Relaxed surfaces of TlCd2AgTe3 (P63/mmc)

Miller indices refer to the conventional cell with roughly a = 4.6 Å, c = 23.6 Å. A slab's termination, or an adsorbate's site, needn't be the most stable one. Unless it was free, the lattice is the bulk crystal's, which may come from another functional.

A (10-11) slab (6 Ag, 12 Cd, 18 Te and 6 Tl atoms), relaxed in r2SCAN+rVV10 with the first 17 atoms held:
42
Lattice="4.6618 0 0 2.3309 24.463 0 0 0 26.6176" pbc="T T F"
Cd 4.662 2.265 11.182
Tl 2.331 11.232 11.318
Cd 4.662 20.199 11.454
Te 4.662 5.061 11.65
Cd 4.662 7.856 12.117
Te 2.331 1.027 12.339
Ag 2.331 4.839 12.977
Te 4.662 13.148 13.003
Tl 2.331 23.13 13.309
Te 2.331 8.65 13.615
Ag 4.662 16.959 13.641
Te 4.662 20.771 14.278
Cd 2.331 13.941 14.5
Te 2.331 16.737 14.968
Cd 2.331 1.599 15.164
Tl 4.662 10.566 15.3
Cd 2.331 19.533 15.436
Te 2.331 5.787 7.18
Cd 2.331 3.281 8.33
Te 4.662 1.702 8.425
Ag 4.662 5.478 8.856
Te 2.331 13.641 9.008
Cd 2.331 7.789 9.054
Tl 4.662 23.565 9.481
Te 4.662 9.261 9.672
Ag 2.331 16.144 10.311
Cd 4.662 14.366 10.38
Te 2.331 21.489 10.425
Te 4.662 17.439 10.955
Te 2.331 4.562 15.715
Ag 4.662 3.208 16.002
Cd 2.331 7.354 16.128
Te 4.662 0.46 16.473
Te 2.331 12.562 17.025
Tl 4.662 22.63 17.059
Cd 4.662 14.092 17.558
Te 4.662 8.066 17.674
Ag 2.331 16.355 17.746
Te 2.331 20.128 18.214
Cd 4.662 18.555 18.283
Tl 2.331 9.782 19.057
Te 4.662 16.057 19.461

A (10-12) slab (6 Ag, 12 Cd, 18 Te and 6 Tl atoms), relaxed in r2SCAN+rVV10 with the first 16 atoms held:
42
Lattice="4.6618 0 0 0 25.4428 0 0 0 25.786" pbc="T T F"
Te 2.331 7.249 10.929
Te 0 11.787 11.029
Cd 2.331 0.042 11.355
Te 2.331 2.73 12.255
Ag 0 15.452 12.255
Te 0 24.082 12.305
Cd 2.331 12.337 12.632
Tl 0 8.878 12.893
Tl 2.331 21.599 12.893
Cd 2.331 5.419 13.154
Ag 0 2.303 13.531
Te 2.331 15.025 13.531
Te 0 19.116 13.481
Cd 2.331 17.713 14.431
Te 0 5.968 14.757
Te 2.331 10.506 14.857
Te 2.331 13.084 7.207
Te 0 4.216 7.953
Te 2.331 0.003 8.532
Cd 0 1.551 8.721
Cd 0 13.621 8.74
Tl 2.331 10.449 8.939
Ag 2.331 15.357 8.891
Tl 0 22.722 9.203
Ag 2.331 3.571 9.565
Te 2.331 20.466 9.609
Te 0 16.484 9.728
Cd 0 5.822 10.152
Cd 0 19.202 10.593
Cd 0 23.996 15.193
Cd 0 11.933 15.634
Te 0 1.272 16.058
Ag 2.331 14.184 16.221
Te 2.331 22.732 16.177
Tl 0 20.476 16.583
Tl 2.331 7.307 16.847
Ag 2.331 2.398 16.895
Cd 0 4.134 17.047
Cd 0 16.204 17.065
Te 2.331 17.753 17.254
Te 0 13.539 17.833
Te 2.331 4.672 18.579

A (20-23) slab (12 Ag, 24 Cd, 36 Te and 12 Tl atoms), relaxed in r2SCAN+rVV10 with the first 35 atoms held:
84
Lattice="4.6618 0 0 2.3309 49.7519 0 0 0 27.8538" pbc="T T F"
Te 4.662 4.54 11.806
Te 2.331 20.972 11.768
Te 4.662 37.86 11.844
Tl 2.331 10.718 11.969
Te 4.662 16.896 12.132
Te 2.331 33.328 12.094
Te 2.331 0.464 12.17
Cd 4.662 7.289 12.496
Cd 4.662 19.645 12.822
Ag 4.662 41.608 12.785
Tl 2.331 47.786 12.948
Ag 2.331 4.212 13.111
Cd 2.331 26.175 13.074
Cd 2.331 38.531 13.4
Te 4.662 45.356 13.726
Te 4.662 12.493 13.802
Te 2.331 28.924 13.764
Tl 4.662 35.103 13.927
Te 2.331 7.96 14.052
Te 4.662 24.849 14.128
Te 2.331 41.281 14.09
Cd 2.331 31.674 14.454
Ag 4.662 16.241 14.743
Cd 2.331 44.03 14.78
Tl 2.331 22.419 14.906
Cd 2.331 0.808 15.032
Ag 4.662 28.597 15.069
Cd 2.331 13.164 15.358
Te 2.331 3.557 15.722
Te 4.662 19.989 15.683
Te 2.331 36.877 15.76
Tl 4.662 9.735 15.885
Te 2.331 15.913 16.048
Te 4.662 32.345 16.01
Te 2.331 49.233 16.086
Te 2.331 5.651 7.389
Te 2.331 38.856 7.933
Te 4.662 1.527 8.367
Tl 4.662 11.904 8.387
Cd 2.331 3.085 8.463
Ag 4.662 5.12 9.058
Tl 4.662 48.61 9.152
Cd 2.331 7.458 9.414
Te 4.662 30.042 9.378
Cd 4.662 39.522 9.418
Ag 2.331 41.25 9.45
Te 2.331 46.395 9.745
Te 2.331 13.541 9.881
Tl 2.331 36.379 9.862
Te 4.662 8.924 10.115
Te 4.662 42.443 10.185
Te 2.331 25.868 10.26
Cd 4.662 27.449 10.322
Cd 4.662 45.227 10.847
Ag 2.331 29.611 11.04
Cd 4.662 1.688 11.203
Tl 4.662 23.263 11.174
Cd 4.662 14.098 11.479
Cd 4.662 31.842 11.45
Ag 2.331 18.196 11.778
Cd 4.662 38.377 16.412
Ag 4.662 4.781 16.497
Cd 2.331 6.543 16.568
Cd 2.331 18.724 16.639
Tl 4.662 47.053 16.693
Ag 2.331 40.661 16.836
Cd 4.662 25.009 17.04
Cd 4.662 42.759 17.537
Te 2.331 44.315 17.585
Te 2.331 11.557 17.679
Te 4.662 27.767 17.669
Te 4.662 7.171 18
Te 2.331 23.745 18.019
Tl 2.331 33.85 17.984
Cd 4.662 12.952 18.43
Ag 2.331 28.964 18.41
Cd 4.662 30.718 18.441
Te 4.662 40.147 18.484
Tl 4.662 21.558 18.736
Ag 2.331 15.253 18.797
Cd 4.662 17.359 19.411
Te 2.331 18.944 19.46
Te 2.331 31.342 19.929
Te 4.662 14.805 20.448

A (0001) slab (4 Ag, 8 Cd, 12 Te and 4 Tl atoms), relaxed in r2SCAN+rVV10 with the first 18 atoms held:
28
Lattice="4.6618 0 0 0 8.0745 0 0 0 38.5275" pbc="T T F"
Te 2.331 1.346 13.232
Ag 0 2.691 13.232
Te 0 5.383 13.232
Ag 2.331 6.729 13.232
Cd 2.331 1.346 16.066
Cd 0 5.383 16.066
Te 0 2.691 17.096
Te 2.331 6.729 17.096
Tl 0 0 19.264
Tl 2.331 4.037 19.264
Te 2.331 1.346 21.431
Te 0 5.383 21.431
Cd 0 2.691 22.461
Cd 2.331 6.729 22.461
Ag 2.331 1.346 25.296
Te 0 2.691 25.296
Ag 0 5.383 25.296
Te 2.331 6.729 25.296
Tl 0 6.73 7.676
Te 0 1.379 9.48
Te 2.331 5.466 9.608
Cd 2.331 0.119 10.594
Cd 0 3.992 10.63
Cd 2.331 0.045 27.897
Cd 0 3.918 27.934
Te 0 6.645 28.92
Te 2.331 2.659 29.047
Tl 2.331 5.382 30.851

A (10-10) slab (6 Ag, 12 Cd, 18 Te and 6 Tl atoms), relaxed in r2SCAN+rVV10 with the first 16 atoms held:
42
Lattice="4.6618 0 0 0 24.1275 0 0 0 26.5117" pbc="T T F"
Tl 2.331 0 11.237
Tl 2.331 12.064 11.237
Cd 0 3.197 12.583
Te 0 6.032 12.583
Cd 0 8.866 12.583
Te 0 14.231 12.583
Ag 0 18.096 12.583
Te 0 21.96 12.583
Te 2.331 2.168 13.929
Ag 2.331 6.032 13.929
Te 2.331 9.896 13.929
Cd 2.331 15.261 13.929
Te 2.331 18.096 13.929
Cd 2.331 20.93 13.929
Tl 0 0 15.274
Tl 0 12.064 15.274
Tl 0 12.357 7.415
Te 2.331 6.016 8.017
Te 2.331 22.138 8.54
Te 2.331 14.181 8.601
Ag 2.331 19.466 9.415
Cd 2.331 3.752 9.587
Cd 2.331 8.258 9.575
Ag 0 5.984 9.767
Te 0 18.088 9.841
Cd 0 21.224 9.798
Te 0 2.213 9.923
Te 0 9.835 9.882
Cd 0 15.303 9.922
Cd 2.331 3.239 16.589
Te 2.331 14.277 16.589
Te 2.331 21.899 16.63
Te 2.331 6.024 16.671
Cd 2.331 9.16 16.714
Ag 2.331 18.048 16.745
Cd 0 15.816 16.924
Cd 0 20.321 16.937
Ag 0 7.403 17.096
Te 0 2.117 17.911
Te 0 10.074 17.971
Te 0 18.08 18.495
Tl 2.331 0.293 19.096

A (11-22) slab (10 Ag, 20 Cd, 30 Te and 10 Tl atoms), relaxed in r2SCAN+rVV10 with the first 24 atoms held:
70
Lattice="8.0745 0 0 0 24.5738 0 0 0 25.8429" pbc="T T F"
Cd 6.729 8.263 11.171
Cd 5.383 20.55 11.171
Te 1.346 9.274 11.366
Te 2.691 21.561 11.366
Tl 4.037 11.403 11.777
Tl 0 23.689 11.777
Te 5.383 1.244 12.188
Te 6.729 13.531 12.188
Cd 2.691 2.255 12.384
Cd 1.346 14.542 12.384
Te 2.691 5.038 12.921
Ag 5.383 5.038 12.921
Te 1.346 17.325 12.921
Ag 6.729 17.325 12.921
Cd 2.691 7.821 13.459
Cd 1.346 20.108 13.459
Te 5.383 8.832 13.655
Te 6.729 21.119 13.655
Tl 0 10.96 14.066
Tl 4.037 23.247 14.066
Te 1.346 0.802 14.477
Te 2.691 13.088 14.477
Cd 6.729 1.813 14.672
Cd 5.383 14.1 14.672
Tl 7.861 24.516 7.474
Te 5.5 2.152 7.667
Te 6.688 14.601 7.688
Te 2.493 5.98 7.77
Te 1.645 18.299 7.773
Cd 3.208 3.386 8.63
Cd 0.94 15.64 8.671
Ag 7.281 17.981 8.887
Ag 4.899 5.841 8.959
Te 6.771 21.972 9.114
Te 5.384 9.662 9.171
Tl 7.817 11.99 9.263
Cd 0.958 20.363 9.538
Tl 4.227 24.165 9.479
Cd 3.137 8.143 9.562
Te 1.385 1.676 9.909
Te 2.694 13.927 9.97
Cd 6.749 2.664 10.126
Cd 5.357 14.936 10.091
Ag 1.675 5.59 10.386
Ag 2.42 17.7 10.377
Te 5.265 17.801 10.624
Te 6.915 5.459 10.652
Te 6.915 4.617 15.19
Te 5.265 16.849 15.218
Ag 1.675 4.486 15.457
Ag 2.42 16.95 15.466
Cd 6.749 7.412 15.717
Cd 5.357 19.713 15.752
Te 1.385 8.4 15.934
Te 2.694 20.722 15.873
Cd 3.137 1.933 16.281
Cd 0.958 14.287 16.305
Tl 4.227 10.485 16.364
Tl 7.817 22.66 16.58
Te 5.384 0.414 16.671
Te 6.771 12.678 16.728
Ag 4.899 4.235 16.883
Ag 7.281 16.669 16.956
Cd 3.208 6.69 17.213
Cd 0.94 19.009 17.172
Te 2.493 4.096 18.072
Te 1.645 16.35 18.07
Te 5.5 7.924 18.176
Te 6.688 20.049 18.155
Tl 7.861 10.134 18.369

A (11-20) slab (10 Ag, 20 Cd, 30 Te and 10 Tl atoms), relaxed in r2SCAN+rVV10 with the first 14 atoms held:
70
Lattice="8.0745 0 0 0 24.1275 0 0 0 23.7236" pbc="T T F"
Tl 4.037 0 11.862
Te 1.346 2.168 11.862
Cd 6.729 3.197 11.862
Ag 1.346 6.032 11.862
Te 6.729 6.032 11.862
Cd 6.729 8.866 11.862
Te 1.346 9.896 11.862
Tl 4.037 12.064 11.862
Te 6.729 14.231 11.862
Cd 1.346 15.261 11.862
Te 1.346 18.096 11.862
Ag 6.729 18.096 11.862
Cd 1.346 20.93 11.862
Te 6.729 21.96 11.862
Te 6.513 6.032 6.639
Te 1.562 18.096 6.639
Te 1.407 2.221 7.206
Te 1.407 9.843 7.206
Te 6.667 14.285 7.206
Te 6.667 21.907 7.206
Tl 4.037 0 7.352
Tl 4.037 12.064 7.352
Ag 0.868 6.032 7.797
Ag 7.207 18.096 7.797
Cd 7.224 3.599 7.956
Cd 7.224 8.465 7.956
Cd 0.851 15.663 7.956
Cd 0.851 20.528 7.956
Tl 0 0 9.303
Ag 5.702 6.032 9.275
Tl 0 12.064 9.303
Ag 2.373 18.096 9.275
Cd 2.613 3.18 9.535
Cd 2.613 8.884 9.535
Cd 5.462 15.244 9.535
Cd 5.462 20.947 9.535
Te 5.357 2.2 9.551
Te 2.873 6.032 9.55
Te 5.357 9.864 9.551
Te 2.718 14.264 9.551
Te 5.201 18.096 9.55
Te 2.718 21.928 9.551
Te 5.357 2.2 14.173
Cd 2.613 3.18 14.189
Te 2.873 6.032 14.173
Cd 2.613 8.884 14.189
Te 5.357 9.864 14.173
Te 2.718 14.264 14.173
Cd 5.462 15.244 14.189
Te 5.201 18.096 14.173
Cd 5.462 20.947 14.189
Te 2.718 21.928 14.173
Tl 0 0 14.421
Ag 5.702 6.032 14.448
Tl 0 12.064 14.421
Ag 2.373 18.096 14.448
Cd 7.224 3.599 15.768
Cd 7.224 8.465 15.768
Cd 0.851 15.663 15.768
Cd 0.851 20.528 15.768
Ag 0.868 6.032 15.927
Ag 7.207 18.096 15.927
Tl 4.037 0 16.371
Tl 4.037 12.064 16.371
Te 1.407 2.221 16.517
Te 1.407 9.843 16.517
Te 6.667 14.285 16.517
Te 6.667 21.907 16.517
Te 6.513 6.032 17.085
Te 1.562 18.096 17.085

A (11-21) slab (10 Ag, 20 Cd, 30 Te and 10 Tl atoms), relaxed in r2SCAN+rVV10 with the first 26 atoms held:
70
Lattice="8.0745 0 0 4.0372 24.2399 0 0 0 25.7921" pbc="T T F"
Te 6.729 13.941 10.889
Cd 9.42 14.966 10.988
Ag 6.729 17.788 11.26
Te 9.42 17.788 11.26
Cd 9.42 20.609 11.533
Te 6.729 21.634 11.632
Tl 4.037 23.792 11.84
Te 5.383 1.709 12.049
Cd 2.691 2.734 12.148
Te 2.691 5.556 12.42
Ag 5.383 5.556 12.42
Cd 2.691 8.377 12.693
Te 5.383 9.402 12.792
Tl 8.074 11.56 13
Te 2.691 13.717 13.209
Cd 5.383 14.742 13.308
Te 5.383 17.564 13.58
Ag 10.766 17.564 13.58
Cd 5.383 20.385 13.853
Te 10.766 21.41 13.952
Tl 8.074 23.567 14.16
Te 1.346 1.485 14.369
Cd 6.729 2.51 14.468
Ag 1.346 5.332 14.74
Te 6.729 5.332 14.74
Cd 6.729 8.153 15.013
Te 2.474 6.038 7.214
Te 5.493 2.187 7.462
Tl 11.889 24.215 7.498
Te 5.439 9.755 8.125
Cd 3.219 3.535 8.318
Ag 4.892 6.003 8.398
Tl 8.06 11.979 8.499
Te 5.85 17.977 8.55
Te 2.569 14.239 8.574
Cd 3.154 8.369 8.756
Te 10.777 21.757 9.299
Cd 4.877 15.454 9.422
Ag 3.331 17.926 9.495
Tl 8.265 24.069 9.514
Te 1.389 1.935 9.728
Cd 6.746 2.943 9.864
Ag 1.687 5.858 9.859
Cd 5 20.296 9.931
Te 6.908 5.765 10.12
Cd 6.623 8.627 10.386
Te 9.373 9.582 10.48
Tl 4 11.797 10.468
Te 9.406 9.202 15.071
Tl 4.066 11.318 15.527
Te 6.744 13.509 15.501
Cd 9.486 14.473 15.64
Te 9.284 17.308 15.879
Cd 3.126 2.815 16.064
Ag 6.442 17.367 16.137
Cd 9.378 20.181 16.182
Te 6.716 21.21 16.199
Ag 4.745 5.199 16.512
Te 5.353 1.288 16.562
Cd 3.172 7.66 16.558
Tl 11.867 23.233 16.74
Cd 4.879 14.77 17.256
Te 2.214 5.139 17.426
Te 5.479 8.881 17.404
Tl 8.071 11.16 17.509
Ag 3.222 17.239 17.631
Cd 4.957 19.59 17.636
Te 2.647 13.253 17.828
Te 10.737 20.789 18.517
Te 5.667 17.016 18.759

A (20-21) slab (12 Ag, 24 Cd, 36 Te and 12 Tl atoms), relaxed in r2SCAN+rVV10 with the first 45 atoms held:
84
Lattice="4.6618 0 0 2.3309 48.4237 0 0 0 29.2891" pbc="T T F"
Tl 2.331 23.707 11.627
Cd 4.662 39.027 11.558
Cd 4.662 8.387 11.696
Te 4.662 41.852 11.795
Cd 4.662 44.676 12.031
Te 4.662 13.733 12.143
Te 2.331 1.599 12.478
Ag 4.662 17.584 12.465
Tl 2.331 35.729 12.633
Ag 2.331 5.45 12.801
Te 4.662 21.435 12.787
Te 2.331 9.301 13.123
Cd 4.662 26.781 13.235
Te 4.662 29.606 13.471
Cd 2.331 14.647 13.57
Tl 2.331 47.75 13.639
Cd 4.662 32.43 13.707
Te 2.331 17.472 13.806
Cd 2.331 20.296 14.043
Te 4.662 37.776 14.155
Te 2.331 25.643 14.49
Ag 4.662 41.627 14.477
Tl 4.662 11.349 14.645
Ag 2.331 29.493 14.812
Te 4.662 45.478 14.799
Te 2.331 33.344 15.134
Cd 2.331 2.401 15.246
Te 2.331 5.225 15.483
Cd 2.331 38.69 15.582
Cd 2.331 8.05 15.719
Tl 4.662 23.37 15.65
Te 2.331 41.515 15.818
Cd 2.331 44.34 16.054
Te 2.331 13.396 16.166
Te 4.662 1.262 16.502
Ag 2.331 17.247 16.488
Tl 4.662 35.392 16.656
Ag 4.662 5.113 16.824
Te 2.331 21.098 16.811
Te 4.662 8.964 17.146
Cd 2.331 26.444 17.258
Te 2.331 29.269 17.494
Cd 4.662 14.31 17.593
Cd 2.331 32.094 17.731
Tl 4.662 47.414 17.662
Te 2.331 5.92 6.787
Cd 2.331 3.588 8.272
Ag 4.662 5.814 8.436
Te 4.662 2.006 8.558
Cd 2.331 8.044 8.576
Te 2.331 30.043 8.923
Tl 4.662 36.327 8.881
Te 4.662 9.535 9.113
Tl 4.662 48.028 9.755
Te 2.331 38.167 10.103
Cd 2.331 27.673 10.346
Te 4.662 26.107 10.471
Ag 4.662 29.825 10.668
Cd 2.331 32.139 10.661
Te 2.331 45.846 10.699
Tl 2.331 11.815 10.838
Te 4.662 33.687 11.089
Te 4.662 5.56 11.231
Ag 2.331 43.116 11.246
Cd 4.662 2.709 11.325
Te 4.662 17.128 18.039
Cd 4.662 20.015 17.978
Ag 4.662 30.51 18.131
Te 2.331 37.471 18.133
Tl 2.331 10.922 18.472
Te 4.662 25.35 18.464
Cd 4.662 38.952 18.641
Ag 2.331 41.224 18.636
Te 2.331 45.045 18.788
Te 4.662 33.162 19.015
Cd 4.662 43.458 18.97
Tl 2.331 23.259 19.481
Te 4.662 13.134 20.162
Te 4.662 41.098 20.359
Cd 2.331 14.642 20.71
Te 4.662 20.693 20.733
Ag 4.662 16.959 20.842
Cd 2.331 19.13 21.014
Te 2.331 16.763 22.478

A (11-23) slab (10 Ag, 20 Cd, 30 Te and 10 Tl atoms), relaxed in r2SCAN+rVV10 with the first 27 atoms held:
70
Lattice="8.0745 0 0 4.0372 25.1204 0 0 0 26.6259" pbc="T T F"
Cd 9.42 19.454 11.304
Ag 1.346 3.847 11.634
Te 6.729 3.847 11.634
Te 6.729 20.443 11.59
Te 2.691 12.371 11.678
Cd 5.383 13.36 11.964
Tl 4.037 22.525 12.194
Cd 6.729 6.569 12.423
Te 1.346 7.559 12.71
Ag 2.691 16.083 12.753
Te 5.383 16.083 12.753
Te 9.42 24.607 12.797
Cd 2.691 0.476 13.084
Tl 4.037 9.64 13.313
Cd 5.383 18.805 13.542
Te 10.766 19.794 13.829
Te 2.691 3.198 13.873
Ag 5.383 3.198 13.873
Te 6.729 11.722 13.916
Cd 9.42 12.711 14.203
Tl 8.074 21.876 14.432
Cd 2.691 5.921 14.662
Te 5.383 6.91 14.948
Ag 6.729 15.434 14.992
Te 9.42 15.434 14.992
Te 5.383 23.958 15.036
Cd 10.766 24.947 15.322
Te 2.691 13.745 7.291
Te 5.678 17.541 7.708
Tl 11.856 23.763 7.987
Te 5.483 0.866 8.391
Cd 4.946 14.841 8.365
Tl 3.956 11.122 8.773
Ag 3.248 17.184 8.829
Te 2.23 4.593 9.039
Te 10.78 21.043 9.351
Cd 3.182 1.963 9.486
Te 6.73 13.003 9.492
Cd 9.446 13.967 9.713
Cd 5 19.462 9.654
Ag 4.771 4.386 9.913
Tl 8.266 23.228 9.964
Ag 6.426 16.737 10.267
Te 5.475 8.056 10.394
Te 9.294 16.753 10.502
Te 1.372 0.11 10.56
Cd 3.155 6.639 10.789
Cd 6.753 1.084 10.887
Tl 7.881 10.263 11.138
Tl 8.209 9.043 15.538
Cd 4.839 12.75 15.82
Cd 9.381 18.224 15.791
Te 6.744 19.253 15.994
Te 6.881 2.56 16.093
Te 2.658 11.084 16.085
Ag 1.659 2.485 16.35
Ag 3.292 15.141 16.819
Cd 6.73 5.318 16.925
Tl 3.771 21.027 16.915
Cd 7.174 24.912 16.958
Te 1.372 6.283 17.13
Cd 5.074 17.351 17.082
Te 9.407 23.318 17.136
Te 5.87 14.641 17.574
Ag 4.857 2.072 17.76
Tl 4.121 8.183 17.884
Te 10.776 18.182 18.184
Cd 3.16 4.424 18.262
Te 2.43 1.735 18.896
Te 5.396 5.572 19.332

A (21-30) slab (14 Ag, 28 Cd, 42 Te and 14 Tl atoms), relaxed in r2SCAN+rVV10 with the first 42 atoms held:
98
Lattice="12.334 0 0 0 24.1275 0 0 0 25.5902" pbc="T T F"
Te 8.81 2.168 10.761
Ag 8.81 6.032 10.761
Te 8.81 9.896 10.761
Cd 8.81 15.261 10.761
Te 8.81 18.096 10.761
Cd 8.81 20.93 10.761
Tl 11.453 0 11.269
Tl 11.453 12.064 11.269
Cd 1.762 3.197 11.778
Te 1.762 6.032 11.778
Cd 1.762 8.866 11.778
Te 1.762 14.231 11.778
Ag 1.762 18.096 11.778
Te 1.762 21.96 11.778
Te 4.405 2.168 12.286
Ag 4.405 6.032 12.286
Te 4.405 9.896 12.286
Cd 4.405 15.261 12.286
Te 4.405 18.096 12.286
Cd 4.405 20.93 12.286
Tl 7.048 0 12.795
Tl 7.048 12.064 12.795
Cd 9.691 3.197 13.304
Te 9.691 6.032 13.304
Cd 9.691 8.866 13.304
Te 9.691 14.231 13.304
Ag 9.691 18.096 13.304
Te 9.691 21.96 13.304
Te 0 2.168 13.812
Ag 0 6.032 13.812
Te 0 9.896 13.812
Cd 0 15.261 13.812
Te 0 18.096 13.812
Cd 0 20.93 13.812
Tl 2.643 0 14.321
Tl 2.643 12.064 14.321
Cd 5.286 3.197 14.83
Te 5.286 6.032 14.83
Cd 5.286 8.866 14.83
Te 5.286 14.231 14.83
Ag 5.286 18.096 14.83
Te 5.286 21.96 14.83
Te 2.145 6.032 6.802
Te 5.308 2.236 7.764
Te 5.308 9.828 7.764
Cd 2.93 3.604 8.07
Ag 4.498 6.032 8.09
Cd 2.93 8.46 8.07
Te 10.209 6.032 8.303
Tl 7.833 12.238 8.453
Tl 7.833 23.953 8.453
Te 10.553 14.231 8.828
Te 10.553 21.96 8.828
Te 1.426 18.096 8.944
Ag 0.616 6.032 9.201
Te 0.849 2.166 9.286
Te 0.849 9.897 9.286
Ag 11.105 18.096 9.397
Cd 10.891 3.708 9.619
Cd 10.891 8.356 9.619
Tl 3.783 0.014 9.693
Tl 3.783 12.05 9.693
Cd 0.302 15.674 9.899
Cd 0.302 20.517 9.899
Te 6.125 6.032 10.182
Te 6.135 14.41 10.213
Te 6.135 21.781 10.213
Cd 6.152 3.161 10.256
Cd 6.152 8.903 10.256
Ag 6.188 18.096 10.324
Ag 7.908 6.032 15.266
Cd 7.944 15.225 15.334
Cd 7.944 20.967 15.334
Te 7.961 2.346 15.377
Te 7.961 9.718 15.377
Te 7.971 18.096 15.408
Cd 1.46 3.611 15.691
Cd 1.46 8.453 15.691
Tl 10.313 12.078 15.897
Tl 10.313 24.114 15.897
Cd 3.205 15.771 15.971
Cd 3.205 20.42 15.971
Ag 2.991 6.032 16.193
Te 0.913 14.23 16.304
Te 0.913 21.961 16.304
Ag 1.146 18.096 16.389
Te 0.336 6.032 16.647
Te 3.543 2.168 16.762
Te 3.543 9.896 16.762
Tl 6.263 0.175 17.137
Tl 6.263 11.889 17.137
Te 3.887 18.096 17.287
Cd 11.166 15.668 17.52
Ag 9.598 18.096 17.5
Cd 11.166 20.523 17.52
Te 8.788 14.3 17.826
Te 8.788 21.892 17.826
Te 11.951 18.096 18.788

A (10-13) slab (6 Ag, 12 Cd, 18 Te and 6 Tl atoms), relaxed in r2SCAN+rVV10 with the first 21 atoms held:
42
Lattice="4.6618 0 0 2.3309 26.9969 0 0 0 27.1664" pbc="T T F"
Te 4.662 7.637 11.408
Te 2.331 16.776 11.478
Te 4.662 25.915 11.549
Tl 2.331 23.374 11.779
Te 4.662 20.834 12.009
Te 4.662 2.976 12.08
Te 2.331 12.115 12.15
Cd 2.331 19.309 12.75
Ag 2.331 2.372 13.283
Cd 4.662 5.509 13.352
Tl 2.331 8.97 13.583
Cd 4.662 12.432 13.815
Ag 2.331 15.569 13.884
Cd 4.662 25.628 14.416
Te 2.331 5.826 15.016
Te 4.662 14.965 15.087
Te 2.331 24.104 15.157
Tl 4.662 21.563 15.387
Te 2.331 19.022 15.618
Te 2.331 1.165 15.688
Te 4.662 10.304 15.758
Te 4.662 0.598 8.08
Te 2.331 4.897 8.059
Te 4.662 13.827 8.442
Cd 2.331 2.167 8.557
Tl 4.662 25.039 8.557
Ag 4.662 4.158 9.564
Tl 4.662 11.045 9.938
Cd 2.331 14.136 10.043
Cd 2.331 6.338 10.418
Ag 4.662 15.818 10.446
Cd 4.662 0.356 10.974
Cd 4.662 17.679 16.352
Ag 4.662 2.146 16.695
Cd 2.331 11.64 16.741
Cd 2.331 3.825 17.145
Tl 4.662 6.94 17.262
Ag 4.662 13.898 17.694
Te 4.662 4.107 18.726
Cd 2.331 15.691 18.733
Te 2.331 12.907 19.123
Te 4.662 17.161 19.109

A (11-28) slab (12 Ag, 24 Cd, 36 Te and 12 Tl atoms), relaxed in r2SCAN+rVV10 with the first 28 atoms held:
84
Lattice="8.0745 0 0 0 30.4936 0 0 0 24.6591" pbc="T T F"
Te 6.729 12.686 10.889
Te 1.346 27.932 10.889
Cd 6.729 5.59 11.296
Cd 1.346 20.837 11.296
Te 2.691 1.922 11.407
Ag 5.383 1.922 11.407
Tl 0 9.545 11.407
Ag 2.691 17.169 11.407
Te 5.383 17.169 11.407
Tl 0 24.792 11.407
Cd 1.346 13.5 11.518
Cd 6.729 28.747 11.518
Te 1.346 6.405 11.926
Te 6.729 21.652 11.926
Te 2.691 11.26 12.733
Te 5.383 26.507 12.733
Cd 2.691 4.165 13.141
Cd 5.383 19.411 13.141
Ag 1.346 0.496 13.252
Te 6.729 0.496 13.252
Tl 4.037 8.12 13.252
Te 1.346 15.743 13.252
Ag 6.729 15.743 13.252
Tl 4.037 23.367 13.252
Cd 5.383 12.075 13.363
Cd 2.691 27.322 13.363
Te 5.383 4.979 13.771
Te 2.691 20.226 13.771
Te 1.23 0.452 7.455
Te 6.844 15.699 7.455
Te 1.75 5.144 7.552
Te 6.325 20.39 7.552
Tl 8.04 12.47 7.782
Tl 0.034 27.717 7.782
Cd 7.874 6.961 8.41
Cd 0.201 22.208 8.41
Te 1.355 9.367 8.489
Te 6.719 24.613 8.489
Cd 7.03 0.924 8.984
Cd 1.044 16.171 8.984
Ag 1.154 2.832 9.063
Te 2.71 13.954 9.053
Ag 6.92 18.079 9.063
Te 5.365 29.201 9.053
Te 6.247 3.622 9.299
Te 1.827 18.869 9.299
Ag 3.563 4.119 9.406
Cd 2.853 7.051 9.382
Ag 4.511 19.366 9.406
Cd 5.221 22.298 9.382
Cd 5.354 14.841 9.632
Cd 2.72 30.088 9.632
Tl 3.969 10.823 9.684
Tl 4.105 26.07 9.684
Te 5.565 7.754 9.83
Te 2.51 23 9.83
Te 6.547 9.912 14.829
Te 1.527 25.158 14.829
Cd 6.757 2.824 15.027
Tl 0.068 6.842 14.975
Cd 1.317 18.071 15.027
Tl 8.007 22.089 14.975
Cd 1.184 10.614 15.277
Ag 0.474 13.546 15.253
Cd 6.891 25.861 15.277
Ag 7.6 28.793 15.253
Te 5.864 14.043 15.36
Te 2.21 29.29 15.36
Te 1.328 3.711 15.606
Ag 2.883 14.833 15.597
Te 6.747 18.958 15.606
Ag 5.191 30.08 15.597
Cd 2.993 1.494 15.675
Cd 5.081 16.741 15.675
Te 2.682 8.298 16.171
Cd 4.238 10.704 16.249
Te 5.392 23.545 16.171
Cd 3.836 25.951 16.249
Tl 4.072 5.195 16.877
Tl 4.003 20.441 16.877
Te 2.288 12.522 17.108
Te 5.787 27.768 17.108
Te 5.267 1.966 17.204
Te 2.807 17.213 17.204
